Relaxed structures: P63/mmc TaS2(0001) on Pmmn CuTe(001)

4 cells of TaS2(0001) on 3 of CuTe(001), with [11-20] along [100]; the film is strained by +3.9% and −3.8% in the plane and +0.0% along its normal. The learned potential PET-MAD placed the film on the substrate, for up to three pairs of terminations. DFT then relaxed up to 6 Å on each side of the interface, with the rest of the substrate held and the rest of the film rigid, and the same atoms of each slab alone.

The interface (12 Cu, 16 S, 8 Ta and 12 Te atoms), relaxed in r2SCAN+rVV10:
48
Lattice="3.1949 0 0 0 11.9533 0 0 0 38.4" pbc="T T F"
Te 1.595 3.971 7.608
Te 1.595 7.956 7.608
Te 1.595 11.94 7.608
Cu 1.599 1.978 9.271
Cu 1.599 5.963 9.271
Cu 1.599 9.947 9.271
Cu 0.006 3.976 9.79
Cu 0.006 7.96 9.79
Cu 0.006 11.945 9.79
Te 3.192 1.985 11.443
Te 3.192 5.969 11.443
Te 3.192 9.953 11.443
Te 1.617 3.99 14.545
Te 1.617 7.95 14.548
Te 1.609 11.946 14.503
Cu 1.614 1.986 16.174
Cu 1.619 5.97 16.219
Cu 1.614 9.955 16.174
Cu 0.021 3.966 16.743
Cu 0.019 7.974 16.749
Cu 0.014 11.948 16.669
Te 0.011 1.942 18.366
Te 0.033 5.966 18.395
Te 0.009 10.002 18.366
S 1.78 0.015 21.612
S 0.186 3.034 21.674
S 1.777 5.995 21.708
S 0.187 8.943 21.672
Ta 0.184 1.037 23.18
Ta 1.782 4.031 23.246
Ta 1.782 10.012 23.194
Ta 0.181 7.013 23.263
S 1.781 0.018 24.727
S 0.184 2.977 24.769
S 1.779 5.983 24.807
S 0.184 8.999 24.76
S 1.784 1.899 27.728
S 0.187 4.887 27.728
S 1.784 7.876 27.728
S 0.187 10.864 27.728
Ta 0.186 0.877 29.272
Ta 1.784 3.865 29.272
Ta 0.186 6.853 29.272
Ta 1.784 9.842 29.272
S 1.785 1.901 30.831
S 0.187 4.889 30.831
S 1.785 7.878 30.831
S 0.187 10.866 30.831

The strained slab of P63/mmc TaS2(0001) alone (16 S and 8 Ta atoms), relaxed in r2SCAN+rVV10:
24
Lattice="3.1949 0 0 0 11.9533 0 0 0 22.4" pbc="T T F"
S 1.777 0.005 6.599
S 0.18 2.993 6.599
S 1.777 5.982 6.599
S 0.18 8.97 6.599
Ta 0.179 1.033 8.155
Ta 1.777 4.021 8.155
Ta 0.179 7.01 8.155
Ta 1.777 9.998 8.155
S 1.777 0.004 9.703
S 0.179 2.992 9.703
S 1.777 5.98 9.703
S 0.179 8.969 9.703
S 1.767 1.927 12.702
S 0.17 4.915 12.702
S 1.767 7.903 12.702
S 0.17 10.891 12.702
Ta 0.169 0.904 14.247
Ta 1.766 3.892 14.247
Ta 0.169 6.881 14.247
Ta 1.766 9.869 14.247
S 1.767 1.929 15.806
S 0.17 4.917 15.806
S 1.767 7.905 15.806
S 0.17 10.893 15.806
